Relaxed structures from a DFT study of these cases:
- an N dangling bond (backed by two Si) with added H near the interface of Si2N2O on Si(001)
- an N dangling bond (backed by two Si) near the interface of Si2N2O on Si(001)

They can include metastable forms and reference structures, such as a clean host or a free molecule. Learned potentials proposed many of the starting structures, and made any amorphous part.

A periodic cell (H7N50O25Si161, charge +1), relaxed in HSE06:
243
Lattice="11.5491 0 0 0 11.5491 0 -0.0578 0.2343 28.0609" pbc="T T T"
O 7.362 7.48 0.089
N 11.336 0.221 0.158
N 3.52 3.318 0.368
Si 9.513 3.901 0.719
Si 6.559 11.488 0.665
Si 1.388 0.323 0.892
Si 5.117 3.687 0.931
Si 5.905 7.63 0.862
Si 1.368 7.754 0.907
Si 9.712 0.095 0.97
Si 10.479 7.8 1.008
Si 2.095 4.008 1.145
Si 1.893 9.798 2.04
Si 5.825 1.802 2.117
Si 9.623 5.86 2.086
Si 5.969 9.648 2.092
Si 9.531 2.054 2.248
Si 5.59 5.708 2.186
Si 9.757 9.677 2.252
Si 1.675 2.075 2.412
Si 1.922 5.971 2.366
Si 3.897 9.759 3.371
Si 3.809 1.912 3.485
Si 7.64 5.81 3.453
Si 7.631 1.989 3.598
Si 11.471 5.773 3.598
Si 7.784 9.623 3.572
Si 0.089 9.749 3.617
Si 11.36 2.042 3.742
Si 3.828 5.929 3.689
Si 3.818 0.043 4.886
Si 3.824 3.88 4.866
Si 7.657 3.936 4.907
Si 7.671 7.706 4.911
Si 11.52 7.767 4.912
Si 3.857 7.901 4.909
Si 7.688 11.583 4.917
Si 11.501 0.077 5.012
Si 11.463 3.948 5.049
Si 1.912 0.077 6.294
Si 5.741 0.065 6.261
Si 1.915 3.902 6.266
Si 5.722 3.934 6.261
Si 9.528 3.94 6.341
Si 1.91 7.794 6.263
Si 5.754 7.808 6.298
Si 9.59 7.755 6.294
Si 9.567 11.6 6.337
Si 1.895 2.006 7.646
Si 5.725 2.006 7.629
Si 1.916 5.838 7.603
Si 5.709 5.85 7.638
Si 9.558 2 7.67
Si 9.565 5.849 7.688
Si 1.876 9.704 7.651
Si 5.739 9.728 7.667
Si 9.557 9.68 7.684
Si 3.796 2.026 9.012
Si 7.631 2.012 9.019
Si 11.507 2.011 8.997
Si -0.011 5.814 8.977
Si 3.79 5.835 9.011
Si 7.625 5.845 9.024
Si 3.8 9.723 9.02
Si 11.508 9.698 9.019
Si 7.636 9.73 9.053
Si 11.526 7.732 10.323
Si 3.783 7.77 10.338
Si 3.765 0.121 10.385
Si 7.628 0.124 10.413
Si 11.5 0.102 10.361
Si 3.772 3.928 10.413
Si 7.629 3.916 10.409
Si 11.516 3.916 10.392
Si 7.615 7.775 10.357
Si 9.584 7.742 11.635
Si 9.591 0.118 11.727
Si 1.875 7.767 11.712
Si 5.685 7.752 11.7
Si 1.84 0.126 11.773
Si 5.675 0.163 11.753
Si 1.853 3.918 11.822
Si 5.692 3.914 11.775
Si 9.584 3.912 11.753
Si 1.783 9.698 13.047
Si 5.608 9.718 12.955
Si 9.583 9.666 12.951
Si 5.702 5.845 13.104
Si 1.875 5.89 13.138
Si 9.543 5.876 13.055
Si 1.87 2.006 13.248
Si 9.637 2.003 13.162
Si 5.675 2.05 13.231
Si 7.592 9.654 14.137
Si 3.711 9.716 14.344
Si 7.64 5.83 14.448
Si 11.436 6.002 14.422
Si 11.405 9.729 14.429
Si 7.697 2.008 14.481
Si 3.817 5.818 14.515
Si 3.763 2.004 14.703
Si 11.507 2.032 14.663
Si 7.402 7.855 15.611
Si 7.605 11.459 15.555
Si 3.674 7.822 15.716
Si 0.057 4.167 15.822
Si 7.787 3.947 15.877
Si 11.287 7.876 15.905
Si 3.765 11.463 15.905
Si 11.429 11.526 15.952
Si 3.819 4.013 16.085
Si 5.817 10.74 16.888
Si 5.542 8.228 17.049
Si 9.123 8.361 17.048
Si 1.774 7.861 17.104
Si 9.342 11.322 17.102
Si 5.908 3.687 17.244
Si 9.773 4.396 17.237
Si 1.833 4.634 17.336
Si 1.82 11.113 17.276
O 9.267 1.185 17.96
N 1.716 6.287 18.049
N 1.895 9.444 17.982
N 9.038 9.842 18.021
N 6.113 2.221 18.272
H 10.074 3.473 18.344
O 5.393 7.274 18.41
O 1.507 3.494 18.485
N 8.617 7.472 18.533
N 1.957 0.66 18.62
N 6.362 4.714 18.62
Si 9.907 6.41 18.615
Si 6.174 0.52 18.732
Si 1.763 2.208 19.43
Si 5.576 6.001 19.432
Si 8.373 8.971 19.437
Si 8.87 1.509 19.486
Si 6.683 3.287 19.513
N 4.891 11.216 19.616
Si 3.345 0.34 19.719
Si 1.217 6.523 19.713
N 11.084 6.977 19.686
Si 1.679 9.444 19.688
N 7.537 0.496 19.857
O 6.864 9.386 19.902
N 3.412 2.055 19.955
N 8.279 3.054 19.985
N 4.186 5.15 20.028
O 0.086 9.6 20.006
N 2.143 7.905 20.346
O 10.164 1.194 20.407
N 2.541 10.616 20.602
Si 4.171 3.407 20.666
Si 10.875 8.371 20.737
Si 5.56 10.008 20.747
O 5.758 3.117 20.847
N 1.414 5.288 20.804
O 6.395 6.523 20.78
N 0.852 2.486 20.944
N 9.235 8.711 20.903
Si 3.071 5.459 21.274
N 4.777 8.578 21.416
Si 7.544 0.326 21.575
Si 10.881 2.066 21.583
Si 8.468 3.259 21.708
O 10.081 3.49 21.787
Si 1.405 3.875 21.815
Si 3.13 8.129 21.813
N 3.123 3.863 21.892
N 6.081 11.128 21.984
Si 5.971 7.437 22.083
H 7.725 4.415 22.183
O -0.009 8.165 22.189
Si 2.464 10.773 22.281
N 8.778 10.954 22.29
N 8.09 1.744 22.474
N 3.1 6.585 22.526
Si 8.716 9.273 22.466
N 7.202 8.478 22.734
O 3.664 11.73 22.677
O 1.125 11.427 22.842
N 2.635 9.255 22.988
Si 5.173 0.325 23.212
N 10.791 1.404 23.193
Si 9.187 0.689 23.389
N 5.201 2.034 23.39
N 0.841 4.252 23.439
N 5.425 6.371 23.441
H 6.078 2.531 23.45
H 6.811 8.832 23.606
Si 11.122 8.056 23.759
Si 0.849 1.085 23.888
O 7.982 6.05 23.863
N 9.763 9.115 23.897
N 2.226 2.135 23.957
Si 3.818 5.975 24
N 10.558 6.485 23.953
Si 3.898 2.605 24.305
Si 11.345 5.085 24.425
N 3.524 4.317 24.45
Si 6.561 5.964 24.607
Si 2.215 9.346 24.645
Si 1.918 3.688 24.694
Si 9.234 5.926 24.835
N 0.909 8.195 24.838
N 5.42 11.348 24.808
H 1.774 10.677 24.935
N 8.55 11.555 24.878
N 9.903 4.342 25.02
H 5.206 10.41 25.116
O 6.577 4.475 25.24
Si 9.232 10.026 25.267
O 0.587 0.707 25.442
N 3.243 6.795 25.406
O 3.463 9.302 25.747
O 6.459 7.119 25.755
N 0.727 5.499 25.859
Si 1.546 6.965 25.871
N 4.144 2.069 25.97
Si 5.437 0.97 26.062
N 6.885 1.946 26.122
O 8.112 9.178 26.091
O 8.928 6.671 26.245
N 9.813 1.727 26.304
N 1.655 3.219 26.345
O 10.438 10.483 26.262
Si 8.277 0.971 26.351
Si 9.784 3.419 26.448
Si 10.996 0.47 26.533
Si 6.899 3.609 26.6
Si 7.718 7.701 26.597
Si 3.563 7.95 26.658
Si 2.962 2.417 27.156
Si 0.82 4.399 27.262
N 8.394 3.865 27.363
N 2.001 7.658 27.39
O 5.469 11.661 27.452
O 5.809 4.2 27.593
N 10.807 3.975 27.695
O 4.727 8.022 27.734
H 10.015 8.175 27.658
O 2.423 1.001 27.799
N 8.157 0.285 27.988

A periodic cell (H7N50O25Si161, net moment 1 μB), relaxed in HSE06:
243
Lattice="11.5491 0 0 0 11.5491 0 -0.0578 0.2343 28.0609" pbc="T T T"
O 7.361 7.479 0.085
N 11.337 0.228 0.155
N 3.52 3.324 0.364
Si 9.516 3.907 0.716
Si 6.559 11.495 0.661
Si 1.388 0.33 0.886
Si 5.115 3.691 0.93
Si 5.905 7.631 0.858
Si 1.371 7.757 0.903
Si 9.713 0.101 0.967
Si 10.482 7.803 1.006
Si 2.094 4.013 1.138
Si 1.895 9.803 2.035
Si 5.825 1.806 2.116
Si 9.626 5.863 2.086
Si 5.97 9.651 2.087
Si 9.534 2.059 2.245
Si 5.591 5.711 2.186
Si 9.759 9.682 2.248
Si 1.677 2.081 2.408
Si 1.925 5.974 2.364
Si 3.899 9.761 3.369
Si 3.81 1.914 3.484
Si 7.643 5.811 3.452
Si 7.633 1.991 3.596
Si 11.474 5.775 3.598
Si 7.785 9.624 3.567
Si 0.091 9.751 3.614
Si 11.363 2.044 3.74
Si 3.829 5.93 3.689
Si 3.821 0.044 4.885
Si 3.827 3.881 4.867
Si 7.661 3.936 4.907
Si 7.674 7.708 4.91
Si 11.524 7.768 4.911
Si 3.859 7.902 4.909
Si 7.691 11.584 4.915
Si 11.505 0.078 5.011
Si 11.467 3.948 5.05
Si 1.915 0.076 6.295
Si 5.745 0.064 6.26
Si 1.919 3.9 6.268
Si 5.727 3.933 6.261
Si 9.532 3.939 6.342
Si 1.913 7.793 6.264
Si 5.758 7.807 6.298
Si 9.594 7.754 6.295
Si 9.57 11.599 6.337
Si 1.9 2.003 7.649
Si 5.731 2.005 7.629
Si 1.92 5.836 7.604
Si 5.714 5.848 7.639
Si 9.562 1.998 7.672
Si 9.569 5.847 7.689
Si 1.88 9.702 7.653
Si 5.744 9.727 7.667
Si 9.561 9.679 7.685
Si 3.804 2.02 9.014
Si 7.636 2.009 9.022
Si 11.511 2.008 9
Si -0.007 5.811 8.979
Si 3.795 5.83 9.012
Si 7.63 5.842 9.027
Si 3.805 9.719 9.021
Si 11.511 9.695 9.021
Si 7.641 9.727 9.055
Si -0.019 7.728 10.326
Si 3.79 7.765 10.338
Si 3.776 0.114 10.387
Si 7.635 0.12 10.417
Si 11.506 0.098 10.365
Si 3.777 3.921 10.415
Si 7.635 3.913 10.414
Si 11.52 3.912 10.396
Si 7.621 7.772 10.361
Si 9.589 7.736 11.64
Si 9.596 0.113 11.733
Si 5.69 7.741 11.704
Si 1.883 7.762 11.711
Si 1.85 0.126 11.773
Si 5.683 0.148 11.76
Si 1.859 3.914 11.825
Si 5.695 3.906 11.779
Si 9.589 3.91 11.762
Si 1.796 9.698 13.041
Si 5.629 9.701 12.968
Si 9.596 9.661 12.955
Si 5.71 5.835 13.11
Si 1.876 5.887 13.14
Si 9.548 5.873 13.067
Si 5.681 2.037 13.233
Si 9.64 1.998 13.171
Si 1.867 2.002 13.253
Si 7.613 9.616 14.156
Si 3.721 9.707 14.344
Si 11.446 6.006 14.43
Si 11.427 9.72 14.425
Si 7.696 1.997 14.487
Si 3.82 5.815 14.515
Si 7.64 5.81 14.459
Si 3.765 2.002 14.702
Si 11.508 2.046 14.677
Si 7.617 11.44 15.548
Si 7.461 7.824 15.65
Si 3.683 7.817 15.724
Si 0.009 4.183 15.842
Si 7.818 3.927 15.887
Si 11.299 7.885 15.904
Si 3.772 11.457 15.904
Si 11.43 11.521 15.941
Si 3.809 4.012 16.087
Si 5.828 10.725 16.879
Si 5.568 8.211 17.035
Si 1.774 7.858 17.106
Si 9.194 8.27 17.113
Si 9.345 11.274 17.101
Si 5.914 3.682 17.224
Si 9.744 4.446 17.294
Si 1.807 4.645 17.329
Si 1.819 11.109 17.27
O 9.263 1.134 17.959
N 1.896 9.448 17.983
N 9.052 9.809 18.017
N 1.721 6.293 18.052
H 10.055 3.308 18.179
N 6.11 2.213 18.262
O 5.388 7.272 18.405
O 1.508 3.496 18.482
N 1.96 0.661 18.614
N 6.356 4.707 18.611
N 8.62 7.456 18.562
Si 6.178 0.514 18.719
Si 9.653 6.174 19.063
Si 1.761 2.21 19.421
Si 5.577 5.999 19.42
Si 8.37 8.947 19.43
Si 8.871 1.495 19.473
Si 6.679 3.28 19.5
N 4.892 11.219 19.605
Si 3.347 0.345 19.71
Si 1.17 6.543 19.702
N 11.073 7.021 19.686
Si 1.676 9.455 19.689
N 7.532 0.49 19.855
O 6.863 9.387 19.907
N 3.408 2.059 19.953
N 8.271 3.034 19.973
N 4.184 5.152 20.02
O 0.095 9.646 20.032
N 2.135 7.914 20.346
O 10.159 1.188 20.407
N 2.553 10.624 20.603
Si 4.165 3.416 20.655
Si 10.883 8.389 20.726
Si 5.559 10.01 20.735
O 5.752 3.118 20.838
N 1.404 5.295 20.787
O 6.386 6.522 20.777
N 0.849 2.487 20.939
N 9.237 8.724 20.91
Si 3.057 5.469 21.252
N 4.773 8.584 21.412
Si 7.537 0.331 21.568
Si 10.878 2.067 21.573
Si 8.467 3.264 21.685
O 10.079 3.489 21.784
Si 1.396 3.888 21.795
Si 3.123 8.134 21.802
N 3.114 3.873 21.881
N 6.072 11.133 21.98
Si 5.966 7.444 22.071
H 7.724 4.42 22.16
O -0.008 8.211 22.197
Si 2.465 10.777 22.278
N 8.764 10.961 22.299
N 8.083 1.753 22.469
N 3.093 6.588 22.515
Si 8.712 9.278 22.46
N 7.197 8.482 22.733
O 3.656 11.733 22.702
O 1.123 11.426 22.841
N 2.639 9.259 22.988
Si 5.173 0.327 23.21
N 10.788 1.407 23.19
Si 9.178 0.7 23.382
N 5.202 2.036 23.39
H 6.074 2.543 23.416
N 0.837 4.26 23.433
N 5.42 6.378 23.437
H 6.796 8.846 23.595
Si 11.119 8.076 23.754
Si 0.844 1.088 23.879
O 7.98 6.056 23.86
N 10.56 6.5 23.948
N 9.75 9.121 23.905
N 2.223 2.136 23.955
Si 3.812 5.979 23.984
Si 3.896 2.61 24.295
N 3.522 4.322 24.443
Si 11.345 5.098 24.418
Si 6.558 5.975 24.599
Si 2.219 9.354 24.64
Si 1.916 3.69 24.678
Si 9.235 5.942 24.827
N 0.905 8.212 24.842
N 5.428 11.356 24.808
H 1.789 10.688 24.937
N 8.549 11.569 24.881
N 9.902 4.357 25.018
H 5.21 10.419 25.118
O 6.574 4.489 25.242
Si 9.224 10.037 25.266
O 0.583 0.713 25.438
N 3.238 6.799 25.398
O 6.457 7.131 25.748
O 3.466 9.305 25.748
N 0.718 5.514 25.859
Si 1.541 6.977 25.864
N 4.143 2.076 25.964
Si 5.439 0.981 26.056
N 6.885 1.959 26.126
O 8.104 9.195 26.103
O 8.929 6.687 26.237
Si 8.277 0.983 26.349
N 9.812 1.74 26.308
N 1.655 3.232 26.337
O 10.429 10.494 26.266
Si 9.784 3.434 26.443
Si 10.993 0.479 26.528
Si 6.899 3.622 26.598
Si 7.715 7.712 26.591
Si 3.564 7.949 26.65
Si 2.96 2.427 27.146
Si 0.82 4.412 27.253
N 8.395 3.879 27.362
N 2.004 7.661 27.388
O 5.468 11.674 27.45
O 5.812 4.21 27.596
N 10.808 3.985 27.693
O 4.726 8.018 27.731
H 10.018 8.175 27.657
O 2.42 1.012 27.793
N 8.157 0.295 27.988

A periodic cell (H7N50O25Si161, charge -1), relaxed in HSE06:
243
Lattice="11.5491 0 0 0 11.5491 0 -0.0578 0.2343 28.0609" pbc="T T T"
O 7.347 7.492 0.101
N 11.327 0.229 0.162
N 3.506 3.329 0.367
Si 9.505 3.91 0.722
Si 6.545 11.501 0.669
Si 1.378 0.336 0.888
Si 5.1 3.693 0.94
Si 5.882 7.635 0.854
Si 1.361 7.764 0.906
Si 9.704 0.104 0.973
Si 10.476 7.808 1.011
Si 2.079 4.021 1.136
Si 1.891 9.808 2.038
Si 5.818 1.809 2.123
Si 9.625 5.867 2.09
Si 5.959 9.652 2.089
Si 5.584 5.716 2.188
Si 9.532 2.062 2.251
Si 9.757 9.685 2.254
Si 1.673 2.087 2.41
Si 1.923 5.98 2.365
Si 7.643 5.816 3.45
Si 3.896 9.763 3.374
Si 3.807 1.916 3.488
Si 7.632 1.993 3.598
Si 11.476 5.776 3.602
Si 7.782 9.622 3.566
Si 0.091 9.751 3.618
Si 11.363 2.044 3.745
Si 3.826 5.933 3.692
Si 3.827 0.046 4.888
Si 3.835 3.883 4.868
Si 7.674 3.941 4.902
Si 7.682 7.708 4.912
Si 11.533 7.767 4.917
Si 3.865 7.902 4.914
Si 7.699 11.582 4.913
Si 11.514 0.078 5.015
Si 11.479 3.949 5.053
Si 1.926 0.073 6.299
Si 5.758 0.063 6.258
Si 1.931 3.897 6.272
Si 5.744 3.94 6.251
Si 9.544 3.939 6.342
Si 1.924 7.789 6.272
Si 5.768 7.806 6.299
Si 9.604 7.752 6.298
Si 9.579 11.597 6.338
Si 5.763 2.013 7.611
Si 1.941 5.83 7.613
Si 5.736 5.845 7.638
Si 1.924 1.999 7.654
Si 9.582 1.997 7.67
Si 9.588 5.844 7.694
Si 1.899 9.7 7.658
Si 5.763 9.726 7.666
Si 9.578 9.677 7.688
Si -0.016 2.003 8.999
Si 3.849 2.026 8.996
Si 7.658 2.009 9.018
Si 0.013 5.803 8.985
Si 3.824 5.821 9.016
Si 7.65 5.837 9.031
Si -0.018 9.692 9.024
Si 3.83 9.717 9.022
Si 7.658 9.723 9.057
Si 0.007 7.723 10.326
Si 3.826 7.757 10.335
Si -0.014 0.096 10.366
Si 3.839 0.129 10.366
Si 7.662 0.12 10.412
Si -0.003 3.901 10.402
Si 3.818 3.908 10.419
Si 7.662 3.905 10.418
Si 7.645 7.767 10.363
Si 9.616 7.731 11.64
Si 9.619 0.107 11.73
Si 1.917 0.167 11.725
Si 5.72 7.728 11.713
Si 1.92 7.761 11.7
Si 5.727 0.127 11.775
Si 1.897 3.903 11.821
Si 5.733 3.883 11.797
Si 9.614 3.896 11.768
Si 1.913 9.745 12.957
Si 5.703 9.678 12.994
Si 9.633 9.659 12.951
Si 5.746 5.819 13.119
Si 1.918 5.876 13.126
Si 9.576 5.863 13.065
Si 9.659 1.982 13.18
Si 1.89 1.999 13.265
Si 5.72 2.007 13.257
Si 7.677 9.534 14.209
Si 3.779 9.693 14.346
Si 0.01 9.826 14.282
Si 11.49 6.01 14.401
Si 7.732 1.931 14.526
Si 3.851 5.809 14.517
Si 7.675 5.777 14.47
Si -0.031 2.046 14.696
Si 3.789 1.984 14.713
Si 7.673 11.359 15.596
Si 7.617 7.747 15.738
Si 3.783 7.808 15.741
Si 11.501 8.013 15.686
Si 7.817 3.882 15.893
Si -0.023 4.202 15.853
Si 3.806 11.434 15.917
Si 11.437 11.496 15.938
Si 3.803 4.006 16.088
Si 5.861 10.672 16.898
Si 9.542 8.196 16.963
Si 1.84 7.871 17.083
Si 5.679 8.16 17.069
Si 5.899 3.66 17.228
Si 9.375 11.082 17.176
Si 9.707 4.418 17.327
Si 1.783 4.654 17.322
Si 1.827 11.105 17.26
O 9.302 0.972 18.01
N 1.676 6.309 18.026
N 1.895 9.451 17.984
N 9.108 9.58 18.055
N 6.097 2.179 18.25
H 10.049 3.282 18.21
O 5.322 7.251 18.421
O 1.49 3.501 18.474
Si 9.656 6.561 18.524
N 1.939 0.665 18.602
N 6.327 4.666 18.616
Si 6.162 0.486 18.725
N 8.156 7.131 19.015
Si 1.738 2.214 19.414
Si 5.609 5.994 19.434
Si 8.862 1.441 19.483
Si 6.662 3.243 19.494
Si 8.248 8.728 19.474
N 4.857 11.218 19.605
Si 3.318 0.348 19.706
Si 1.091 6.555 19.677
N 10.99 7.015 19.658
Si 1.642 9.452 19.688
N 7.497 0.484 19.876
O 6.806 9.402 19.928
N 3.38 2.06 19.953
N 8.263 3.003 19.955
N 4.169 5.138 19.994
O 0.067 9.634 20.036
N 2.098 7.908 20.335
O 10.135 1.166 20.449
Si 4.144 3.426 20.639
N 2.515 10.632 20.604
Si 10.818 8.379 20.712
Si 5.517 10.013 20.745
O 5.728 3.091 20.832
N 1.371 5.307 20.763
N 0.819 2.495 20.935
O 6.262 6.474 20.878
N 9.204 8.759 20.941
Si 3.033 5.478 21.213
N 4.722 8.606 21.445
Si 7.498 0.333 21.584
Si 10.855 2.073 21.585
Si 8.443 3.261 21.665
O 10.052 3.494 21.785
Si 1.367 3.908 21.775
Si 3.074 8.13 21.793
N 3.083 3.884 21.864
N 6.028 11.144 21.989
H 7.698 4.427 22.115
Si 5.907 7.463 22.112
O -0.042 8.185 22.183
Si 2.421 10.773 22.277
N 8.714 10.972 22.338
N 8.049 1.766 22.478
N 3.069 6.58 22.5
Si 8.674 9.284 22.467
O 3.613 11.711 22.744
N 7.147 8.503 22.761
O 1.084 11.432 22.845
N 2.572 9.25 22.981
Si 5.136 0.322 23.221
N 10.759 1.424 23.209
Si 9.144 0.715 23.392
N 5.173 2.031 23.399
H 6.039 2.545 23.36
N 0.811 4.268 23.429
N 5.376 6.407 23.489
H 6.726 8.926 23.586
Si 11.086 8.073 23.736
Si 0.815 1.093 23.883
O 7.942 6.061 23.879
N 9.726 9.125 23.912
N 2.199 2.136 23.96
Si 3.773 5.981 23.979
N 10.526 6.497 23.951
Si 3.872 2.615 24.295
N 3.494 4.322 24.44
Si 11.314 5.099 24.416
Si 6.522 5.989 24.626
Si 2.178 9.35 24.633
Si 1.891 3.69 24.666
Si 9.205 5.944 24.833
N 0.865 8.21 24.843
N 5.407 11.358 24.823
H 1.752 10.682 24.943
N 8.531 11.578 24.902
N 9.873 4.356 25.025
H 5.166 10.428 25.138
O 6.547 4.496 25.261
Si 9.209 10.041 25.27
O 0.566 0.722 25.448
N 3.194 6.792 25.401
O 3.436 9.3 25.736
O 6.439 7.133 25.787
N 0.675 5.523 25.867
Si 1.502 6.982 25.866
N 4.127 2.085 25.968
Si 5.422 0.989 26.061
N 6.87 1.965 26.143
O 8.095 9.202 26.122
N 9.796 1.745 26.33
N 1.639 3.245 26.336
O 8.913 6.689 26.25
O 10.414 10.498 26.276
Si 8.262 0.986 26.362
Si 10.976 0.481 26.534
Si 9.766 3.438 26.45
Si 6.883 3.628 26.609
Si 7.706 7.719 26.606
Si 3.535 7.946 26.643
Si 2.944 2.438 27.143
Si 0.801 4.42 27.251
N 8.379 3.884 27.375
N 1.976 7.668 27.389
O 5.451 11.685 27.461
O 5.801 4.217 27.613
N 10.794 3.985 27.7
O 4.695 8.018 27.733
H 10.01 8.177 27.662
O 2.404 1.022 27.793
N 8.143 0.298 28.003

A periodic cell (H8N50O25Si161), relaxed in r2SCAN:
244
Lattice="11.5491 0 0 0 11.5491 0 -0.0578 0.2343 28.0609" pbc="T T T"
O 7.359 7.477 0.11
N 11.325 0.229 0.168
N 3.5 3.333 0.36
Si 9.491 3.909 0.718
Si 6.537 11.483 0.672
Si 1.38 0.333 0.892
Si 5.1 3.698 0.922
Si 5.892 7.629 0.867
Si 1.365 7.767 0.91
Si 9.699 0.097 0.984
Si 10.478 7.806 0.993
Si 2.073 4.022 1.14
Si 1.899 9.808 2.039
Si 5.815 1.809 2.104
Si 9.623 5.868 2.078
Si 5.962 9.643 2.098
Si 9.526 2.061 2.249
Si 5.586 5.708 2.186
Si 9.757 9.674 2.251
Si 1.671 2.086 2.411
Si 1.922 5.979 2.366
Si 7.645 5.813 3.445
Si 3.899 9.757 3.377
Si 3.808 1.917 3.483
Si 7.625 1.989 3.59
Si 11.474 5.775 3.598
Si 7.786 9.617 3.569
Si 0.093 9.748 3.616
Si 11.359 2.042 3.741
Si 3.827 5.928 3.69
Si 3.83 0.045 4.883
Si 3.834 3.88 4.868
Si 7.673 3.937 4.895
Si 7.684 7.703 4.912
Si 11.535 7.765 4.917
Si 3.868 7.896 4.914
Si 7.699 11.581 4.91
Si 11.513 0.075 5.012
Si 11.477 3.947 5.049
Si 5.745 3.938 6.248
Si 1.928 0.072 6.295
Si 5.759 0.061 6.255
Si 1.93 3.894 6.27
Si 9.543 3.936 6.337
Si 9.605 7.749 6.297
Si 1.926 7.786 6.271
Si 5.77 7.803 6.299
Si 9.579 11.596 6.334
Si 5.764 2.011 7.607
Si 1.942 5.827 7.611
Si 5.737 5.842 7.636
Si 1.925 1.997 7.651
Si 9.583 1.996 7.666
Si 9.588 5.84 7.69
Si 1.901 9.699 7.655
Si 5.765 9.725 7.663
Si 9.578 9.676 7.685
Si -0.017 2.002 8.995
Si 3.852 2.024 8.993
Si 7.659 2.007 9.014
Si 0.013 5.801 8.981
Si 3.826 5.819 9.014
Si 7.652 5.835 9.028
Si -0.017 9.692 9.02
Si 3.833 9.715 9.02
Si 7.66 9.722 9.055
Si 0.008 7.723 10.322
Si 3.829 7.755 10.333
Si -0.013 0.095 10.363
Si 3.844 0.128 10.365
Si 7.663 0.12 10.408
Si -0.002 3.9 10.397
Si 3.822 3.905 10.417
Si 7.664 3.903 10.413
Si 7.647 7.765 10.36
Si 9.617 7.73 11.636
Si 9.618 0.109 11.726
Si 1.92 0.168 11.72
Si 5.724 7.725 11.711
Si 1.921 7.761 11.694
Si 5.732 0.126 11.776
Si 1.898 3.901 11.814
Si 5.738 3.881 11.794
Si 9.615 3.895 11.763
Si 1.915 9.747 12.949
Si 9.634 9.658 12.945
Si 5.704 9.674 12.993
Si 5.751 5.814 13.119
Si 1.923 5.874 13.116
Si 9.578 5.861 13.059
Si 9.661 1.984 13.179
Si 1.894 2 13.26
Si 5.725 2.01 13.258
Si 7.681 9.548 14.209
Si 3.777 9.701 14.341
Si 0.011 9.835 14.273
Si 11.495 5.997 14.391
Si 7.738 1.938 14.53
Si 3.853 5.8 14.511
Si 7.682 5.776 14.473
Si -0.027 2.043 14.69
Si 3.792 1.99 14.71
Si 7.671 11.369 15.601
Si 3.77 7.803 15.72
Si 7.612 7.752 15.733
Si -0.021 8.009 15.658
Si 0.003 4.192 15.848
Si 7.823 3.886 15.908
Si 3.797 11.446 15.91
Si 11.441 11.498 15.938
Si 3.806 4.006 16.092
Si 9.575 8.213 16.926
Si 5.849 10.705 16.895
Si 1.847 7.871 17.081
Si 5.642 8.191 17.052
Si 5.896 3.677 17.23
Si 9.377 11.11 17.175
Si 9.744 4.402 17.329
Si 1.795 4.646 17.331
Si 1.826 11.109 17.256
O 9.293 1.003 18.005
N 1.677 6.308 18.031
N 1.904 9.449 17.98
N 9.114 9.582 18.063
N 6.086 2.205 18.269
H 10.086 3.323 18.279
O 5.374 7.262 18.432
O 1.488 3.508 18.494
Si 9.802 6.564 18.482
H 7.554 6.785 18.509
N 1.928 0.662 18.603
N 6.317 4.71 18.625
Si 6.156 0.504 18.729
N 8.277 7.128 19.128
Si 1.724 2.206 19.421
Si 8.854 1.459 19.487
Si 6.651 3.277 19.509
Si 5.491 5.971 19.452
Si 8.286 8.823 19.495
N 4.857 11.216 19.605
Si 3.315 0.344 19.709
Si 1.114 6.559 19.688
N 11.018 7.053 19.659
Si 1.655 9.458 19.684
N 7.5 0.479 19.874
O 6.807 9.383 19.918
N 3.371 2.051 19.962
N 8.248 3.018 19.97
N 4.084 5.129 19.98
O 0.078 9.661 20.028
N 2.105 7.913 20.341
O 10.127 1.165 20.447
N 2.518 10.631 20.605
Si 4.112 3.411 20.66
Si 10.847 8.413 20.729
Si 5.51 10.01 20.749
O 5.708 3.135 20.842
N 1.33 5.315 20.788
N 0.808 2.486 20.939
O 6.23 6.461 20.851
N 9.226 8.78 20.94
Si 2.992 5.47 21.244
N 4.724 8.596 21.436
Si 7.497 0.335 21.59
Si 10.846 2.064 21.594
Si 8.436 3.271 21.688
O 10.049 3.495 21.791
Si 1.335 3.9 21.788
Si 3.077 8.13 21.81
N 3.053 3.876 21.875
N 6.029 11.135 21.987
H 7.692 4.438 22.135
Si 5.906 7.448 22.109
O -0.021 8.207 22.192
Si 2.42 10.777 22.28
N 8.716 10.972 22.336
N 8.041 1.769 22.487
N 3.055 6.58 22.517
Si 8.679 9.287 22.482
N 7.158 8.486 22.744
O 3.612 11.731 22.715
O 1.072 11.421 22.844
N 2.59 9.259 22.99
Si 5.132 0.324 23.216
N 10.751 1.419 23.217
Si 9.137 0.712 23.409
N 5.168 2.036 23.381
H 6.047 2.535 23.415
N 0.803 4.258 23.439
N 5.376 6.395 23.479
H 6.755 8.863 23.604
Si 11.097 8.076 23.751
Si 0.811 1.082 23.893
O 7.941 6.07 23.87
N 10.531 6.498 23.936
N 9.728 9.122 23.917
N 2.199 2.121 23.96
Si 3.773 5.974 23.995
Si 3.874 2.606 24.301
N 3.492 4.313 24.442
Si 11.313 5.101 24.425
Si 6.522 5.969 24.62
Si 2.194 9.362 24.646
Si 1.888 3.674 24.67
Si 9.206 5.946 24.823
N 5.397 11.352 24.813
N 0.876 8.221 24.851
N 8.515 11.564 24.904
N 9.867 4.353 25.015
H 1.788 10.7 24.952
H 5.205 10.406 25.118
O 6.547 4.463 25.224
Si 9.2 10.033 25.282
N 3.203 6.784 25.413
O 0.564 0.714 25.456
O 3.457 9.297 25.74
O 6.432 7.103 25.793
N 0.662 5.536 25.877
Si 1.507 6.985 25.879
N 4.124 2.074 25.97
Si 5.411 0.968 26.07
N 6.856 1.95 26.144
O 8.073 9.19 26.114
O 8.92 6.686 26.245
N 9.787 1.737 26.322
N 1.628 3.241 26.337
O 10.409 10.49 26.282
Si 8.252 0.978 26.367
Si 9.755 3.433 26.444
Si 10.973 0.477 26.544
Si 6.87 3.618 26.597
Si 7.701 7.703 26.611
Si 3.55 7.943 26.653
Si 2.939 2.433 27.145
Si 0.791 4.421 27.258
N 8.364 3.881 27.364
N 1.988 7.673 27.395
O 5.442 11.649 27.459
O 5.777 4.234 27.577
H 10.021 8.186 27.641
N 10.783 3.98 27.695
O 4.714 8.024 27.735
O 2.405 1.013 27.789
N 8.138 0.285 28.004
